Relaxed surfaces of InRu5Hf4 (R-3m)

Miller indices refer to the conventional cell with roughly a = 4.6 Å, c = 27.9 Å. A slab's termination, or an adsorbate's site, needn't be the most stable one. Unless it was free, the lattice is the bulk crystal's, which may come from another functional.

A (0001) slab (8 Hf, 2 In and 10 Ru atoms), relaxed in r2SCAN with the first 10 atoms held:
20
Lattice="4.5563 0 0 -2.2781 3.9459 0 0 0 32.5706" pbc="T T F"
Ru 2.278 1.315 12.142
Hf 0 0 13.083
Ru 0 2.631 13.956
Hf 2.278 1.315 15.003
Ru 0 0 15.786
In 0 2.631 16.785
Ru 2.278 1.315 17.784
Hf 0 0 18.567
Ru 0 2.631 19.614
Hf 2.278 1.315 20.487
In 0 0 7.483
Ru 0 2.631 8.574
Hf 2.278 1.315 9.256
Ru 0 0 10.35
Hf 0 2.631 11.193
Ru 0 0 21.445
Hf 0 2.631 22.376
Ru 2.278 1.315 23.274
Hf 0 0 24.203
Ru 0 2.631 24.901

A (0001) slab (16 Hf, 4 In and 20 Ru atoms), relaxed in r2SCAN:
40
Lattice="4.5563 0 0 0 7.8917 0 0 0 33.5699" pbc="T T F"
In 0 7.869 7.502
Ru 0 2.535 8.607
Ru 2.278 6.648 8.583
Hf 2.278 1.339 9.319
Hf 0 5.276 9.327
Ru 2.278 3.972 10.282
Ru 0 7.889 10.347
Hf 0 2.639 11.188
Hf 2.278 6.584 11.195
Ru 2.278 1.319 12.125
Ru 0 5.269 12.114
Hf 0 0.005 13.089
Hf 2.278 3.948 13.069
Ru 0 2.639 13.947
Ru 2.278 6.577 13.948
Hf 2.278 1.321 15.004
Hf 0 5.259 15.004
Ru 0 0.001 15.789
Ru 2.278 3.948 15.784
In 0 2.63 16.785
In 2.278 6.577 16.785
Ru 2.278 1.315 17.781
Ru 0 5.259 17.786
Hf 2.278 3.948 18.566
Hf 0 7.886 18.566
Ru 0 2.63 19.622
Ru 2.278 6.568 19.623
Hf 2.278 1.31 20.481
Hf 0 5.259 20.501
Ru 0 7.888 21.444
Ru 2.278 3.938 21.456
Hf 0 2.623 22.375
Hf 2.278 6.568 22.382
Ru 2.278 1.318 23.222
Ru 0 5.235 23.287
Hf 2.278 3.931 24.242
Hf 0 7.868 24.251
Ru 0 2.559 24.987
Ru 2.278 6.672 24.963
In 2.278 1.338 26.068

A (11-20) slab (20 Hf, 5 In and 25 Ru atoms), relaxed in r2SCAN:
50
Lattice="7.8917 0 0 2.6306 9.285 0 0 0 24.1126" pbc="T T F"
In 0 0 7.241
Hf 2.661 3.735 7.513
Hf 7.861 5.55 7.513
Ru 2.634 1.082 7.584
Hf 5.278 1.755 7.576
Ru 7.975 2.823 7.647
Ru 2.548 6.462 7.647
Hf 5.244 7.53 7.576
Ru 7.888 8.202 7.584
Ru 5.261 4.642 7.655
In 3.946 0 9.783
Ru 6.573 0.98 9.773
Hf 1.313 1.779 9.757
Ru 3.945 2.803 9.781
Hf 6.583 3.707 9.781
Ru 1.315 4.642 9.786
Hf 3.939 5.578 9.781
Ru 6.577 6.482 9.781
Hf 9.209 7.506 9.757
Ru 3.949 8.305 9.773
In 0 0 12.056
Ru 2.641 0.991 12.056
Hf 5.277 1.781 12.056
Ru 7.897 2.82 12.056
Hf 2.626 3.69 12.056
Ru 5.261 4.642 12.056
Hf 7.897 5.595 12.056
Ru 2.625 6.465 12.056
Hf 5.246 7.504 12.056
Ru 7.882 8.294 12.056
In 3.946 0 14.33
Ru 6.573 0.98 14.339
Ru 3.945 2.803 14.331
Hf 6.583 3.707 14.332
Ru 1.315 4.642 14.326
Hf 3.939 5.578 14.332
Ru 6.577 6.482 14.331
Ru 3.949 8.305 14.339
Hf 1.313 1.779 14.356
Hf 9.209 7.506 14.356
Ru 2.634 1.082 16.528
Hf 5.278 1.755 16.537
Ru 7.975 2.823 16.465
Ru 5.261 4.642 16.458
Ru 2.548 6.462 16.465
Hf 5.244 7.53 16.537
Ru 7.888 8.202 16.528
Hf 2.661 3.735 16.599
Hf 7.861 5.55 16.599
In 0 0 16.872

A (1 0 -1 10) slab (20 Hf, 5 In and 25 Ru atoms), relaxed in r2SCAN:
50
Lattice="4.5563 0 0 0 16.0999 0 0 0 24.2243" pbc="T T F"
In 0 12.85 7.332
Hf 0 3.192 7.57
Hf 0 6.431 7.575
Hf 0 9.698 7.585
Ru 2.278 1.634 7.675
Ru 2.278 4.789 7.696
Ru 2.278 8.035 7.708
Ru 2.278 11.255 7.71
Ru 2.278 14.429 7.667
Hf 0 16.014 7.711
Ru 0 1.639 9.777
Ru 0 4.842 9.803
Hf 2.278 6.418 9.838
Ru 0 8.032 9.836
Hf 2.278 9.655 9.826
Hf 2.278 12.895 9.768
Hf 2.278 3.166 9.876
Ru 0 11.224 9.865
Ru 0 14.427 9.891
In 2.278 16.073 9.864
Hf 0 0.022 12.052
In 0 3.206 12.112
Ru 2.278 4.854 12.066
Ru 2.278 8.059 12.085
Hf 0 9.644 12.12
Ru 2.278 11.256 12.112
Hf 0 12.868 12.104
Ru 2.278 14.452 12.139
Ru 2.278 1.557 12.159
Hf 0 6.39 12.172
Hf 2.278 3.245 14.349
Ru 0 8.084 14.334
Ru 0 1.569 14.421
Ru 0 4.773 14.448
In 2.278 6.438 14.361
Ru 0 11.287 14.36
Hf 2.278 12.856 14.398
Ru 0 14.479 14.388
Hf 2.278 16.093 14.386
Hf 2.278 9.616 14.456
Ru 2.278 1.622 16.528
Ru 2.278 4.777 16.549
Hf 0 6.497 16.513
Ru 2.278 11.256 16.514
Ru 2.278 14.476 16.516
Ru 2.278 8.082 16.558
Hf 0 12.813 16.639
Hf 0 16.08 16.65
Hf 0 3.219 16.654
In 0 9.661 16.892

A (10-14) slab (12 Hf, 3 In and 15 Ru atoms), relaxed in r2SCAN:
30
Lattice="4.5563 0 0 0 10.6719 0 0 0 25.9431" pbc="T T F"
Ru 0 0.487 7.841
Hf 2.278 1.939 8.327
Ru 0 3.373 9.015
Hf 0 8.705 8.958
In 2.278 5.006 9.268
Ru 2.278 10.116 9.603
Ru 0 6.329 10.19
Hf 0 0.981 10.287
Ru 2.278 2.409 10.937
Hf 2.278 7.636 10.926
Hf 0 3.966 11.53
Ru 0 9.203 11.564
Ru 2.278 5.261 12.317
Hf 2.278 10.629 12.292
Ru 0 1.445 12.972
In 0 6.781 12.972
Ru 2.278 8.302 13.626
Hf 2.278 2.934 13.651
Ru 0 4.359 14.379
Hf 0 9.597 14.413
Ru 2.278 0.482 15.006
Hf 2.278 5.927 15.017
Hf 0 1.91 15.656
Ru 0 7.234 15.753
Ru 2.278 3.447 16.34
In 2.278 8.557 16.675
Ru 0 10.19 16.928
Hf 0 4.857 16.985
Hf 2.278 0.951 17.616
Ru 0 2.404 18.102

A (10-17) slab (32 Hf, 8 In and 40 Ru atoms), relaxed in r2SCAN:
80
Lattice="9.1126 0 0 -2.2781 13.0759 0 0 0 26.2075" pbc="T T F"
Ru -0.009 10.031 7.791
Hf 2.235 11.489 7.917
Hf 6.876 11.492 7.913
Ru 4.557 13.034 8.244
Ru 0.001 13.044 8.263
Hf -0.001 1.629 8.38
Hf 4.557 1.628 8.381
In 0.008 4.783 8.673
In 4.549 4.776 8.669
Ru 2.277 3.124 8.76
Ru 6.836 3.15 8.773
Ru 2.284 6.292 9.24
Ru 6.828 6.287 9.239
Hf 0.004 7.877 9.521
Hf 4.554 7.866 9.527
Ru 2.302 9.562 9.761
Ru 6.814 9.564 9.76
Hf 4.555 11.069 10.008
Hf 0.001 11.086 10.113
Ru 2.274 12.675 10.315
Ru 6.837 12.675 10.314
Hf 2.278 1.21 10.603
Hf 6.834 1.196 10.584
Ru -0.002 2.736 10.884
Ru 4.558 2.736 10.885
Hf 2.277 4.416 11.057
Hf 6.835 4.412 11.062
Ru 0.003 5.892 11.446
Ru 4.554 5.899 11.43
In 2.277 7.516 11.694
In 6.836 7.513 11.686
Ru 4.555 9.136 11.918
Ru 0.001 9.13 11.959
Hf 2.291 10.628 12.336
Hf 6.821 10.634 12.329
Ru 4.555 12.288 12.521
Ru 0.001 12.304 12.559
Hf -0.003 0.777 12.856
Hf 4.559 0.776 12.855
Ru 2.278 2.375 13.11
Ru 6.834 2.366 13.098
Hf 0.003 3.964 13.352
Hf 4.553 3.965 13.352
Ru 6.834 5.513 13.649
Ru 2.28 5.529 13.687
Hf 0.014 7.182 13.878
Hf 4.544 7.189 13.872
Ru 6.834 8.686 14.249
Ru 2.28 8.681 14.289
In -0.002 10.304 14.522
In 4.558 10.301 14.514
Ru 2.281 11.918 14.777
Ru 6.831 11.924 14.762
Hf 2.277 0.329 15.146
Hf 6.835 0.325 15.15
Ru 0.002 2.005 15.323
Ru 4.555 2.004 15.322
Hf 2.278 3.545 15.624
Hf 6.835 3.53 15.605
Ru -0.003 5.142 15.893
Ru 4.561 5.141 15.892
Hf 6.834 6.731 16.094
Hf 2.279 6.748 16.199
Ru 0.021 8.253 16.447
Ru 4.532 8.254 16.447
Hf 6.831 9.94 16.686
Hf 2.28 9.951 16.68
Ru 0.006 11.53 16.969
Ru 4.55 11.525 16.968
Ru 2.277 1.591 17.434
Ru 6.835 1.617 17.447
In 2.286 13.04 17.539
In 6.826 13.033 17.535
Hf 0.001 3.111 17.828
Hf 4.555 3.113 17.827
Ru 6.833 4.772 17.944
Ru 2.277 4.783 17.964
Hf -0.042 6.325 18.295
Hf 4.599 6.328 18.29
Ru 6.843 7.786 18.416

A (11-23) slab (40 Hf, 10 In and 50 Ru atoms), relaxed in r2SCAN:
100
Lattice="9.6504 0 0 2.1512 15.6361 0 0 0 26.0626" pbc="T T F"
In 2.213 15.514 7.509
Ru 1.906 5.03 7.907
Ru 2.937 12.844 7.912
Hf 2.151 2.374 8.067
Hf 3.248 10.19 8.102
Ru 4.871 15.233 8.33
Hf 4.334 4.694 8.41
Ru 3.826 7.371 8.373
Hf 5.407 12.539 8.389
Ru 4.762 2.02 8.775
Hf 6.418 7.133 8.833
Ru 5.843 9.835 8.768
Hf 7.516 14.946 8.817
Ru 6.862 4.466 9.192
Ru 7.943 12.302 9.176
Hf 7.547 1.664 9.321
Hf 8.646 9.448 9.335
Ru 10.091 14.614 9.425
In 9.588 4.033 9.545
Ru 8.946 6.801 9.489
In 10.663 11.832 9.542
Ru 0.572 1.305 9.911
Ru 1.662 9.107 9.925
Hf 2.038 6.363 10.112
Hf 3.155 14.162 10.129
Ru 2.677 3.616 10.407
Ru 3.758 11.416 10.403
Hf 3.21 0.874 10.634
Hf 4.283 8.677 10.642
Ru 5.904 13.804 10.835
Ru 4.812 5.976 10.857
Hf 5.362 3.261 11.069
Hf 6.445 11.076 11.054
Ru 5.885 0.522 11.245
Ru 6.954 8.347 11.263
Hf 7.587 5.618 11.48
Hf 8.658 13.428 11.473
Ru 7.999 2.878 11.668
Ru 9.077 10.697 11.668
In 8.586 0.133 11.908
In 9.658 7.953 11.923
Ru 11.312 13.022 12.145
Ru 10.235 5.207 12.157
Hf 0.981 2.524 12.338
Hf 2.058 10.334 12.326
Ru 2.698 7.58 12.606
Ru 3.779 15.407 12.591
Hf 3.179 4.883 12.801
Hf 4.265 12.701 12.796
Ru 3.75 2.139 13.031
Ru 4.825 9.958 13.031
Hf 5.385 7.215 13.266
Hf 6.471 15.032 13.262
Ru 5.871 4.508 13.471
Ru 6.952 12.335 13.457
Hf 6.518 1.755 13.725
Hf 7.593 9.582 13.736
Ru 7.989 6.893 13.917
Ru 9.066 14.708 13.906
In 9.643 11.963 14.139
In 8.564 4.146 14.154
Ru 9.151 1.401 14.395
Ru 10.224 9.218 14.394
Hf 0.992 6.487 14.59
Hf 2.063 14.298 14.583
Ru 1.614 3.757 14.818
Ru 2.697 11.568 14.799
Hf 2.137 1.018 14.994
Hf 3.205 8.839 15.009
Ru 3.747 6.111 15.227
Ru 4.838 13.939 15.206
Hf 4.29 3.405 15.428
Hf 5.367 11.238 15.421
Ru 4.823 0.663 15.655
Ru 5.892 8.499 15.66
Hf 6.495 5.753 15.934
Hf 7.612 13.552 15.95
Ru 7.989 10.808 16.138
Ru 6.927 2.974 16.152
In 7.561 0.246 16.518
In 8.638 8.083 16.521
Ru 9.209 5.301 16.637
Ru 10.355 13.114 16.573
Hf 9.603 2.615 16.742
Hf 10.655 10.467 16.727
Ru 1.708 7.613 16.886
Ru 2.788 15.449 16.871
Hf 2.135 4.969 17.246
Hf 3.232 12.782 17.23
Ru 2.737 2.259 17.288
Ru 3.808 10.08 17.295
Ru 4.78 4.682 17.733
Hf 4.244 7.376 17.674
Ru 5.825 12.544 17.689
Hf 5.317 15.221 17.653
Hf 5.348 1.905 17.995
Hf 6.402 9.725 17.961
Ru 6.713 7.071 18.15
Ru 7.745 14.886 18.155
In 7.437 4.401 18.554
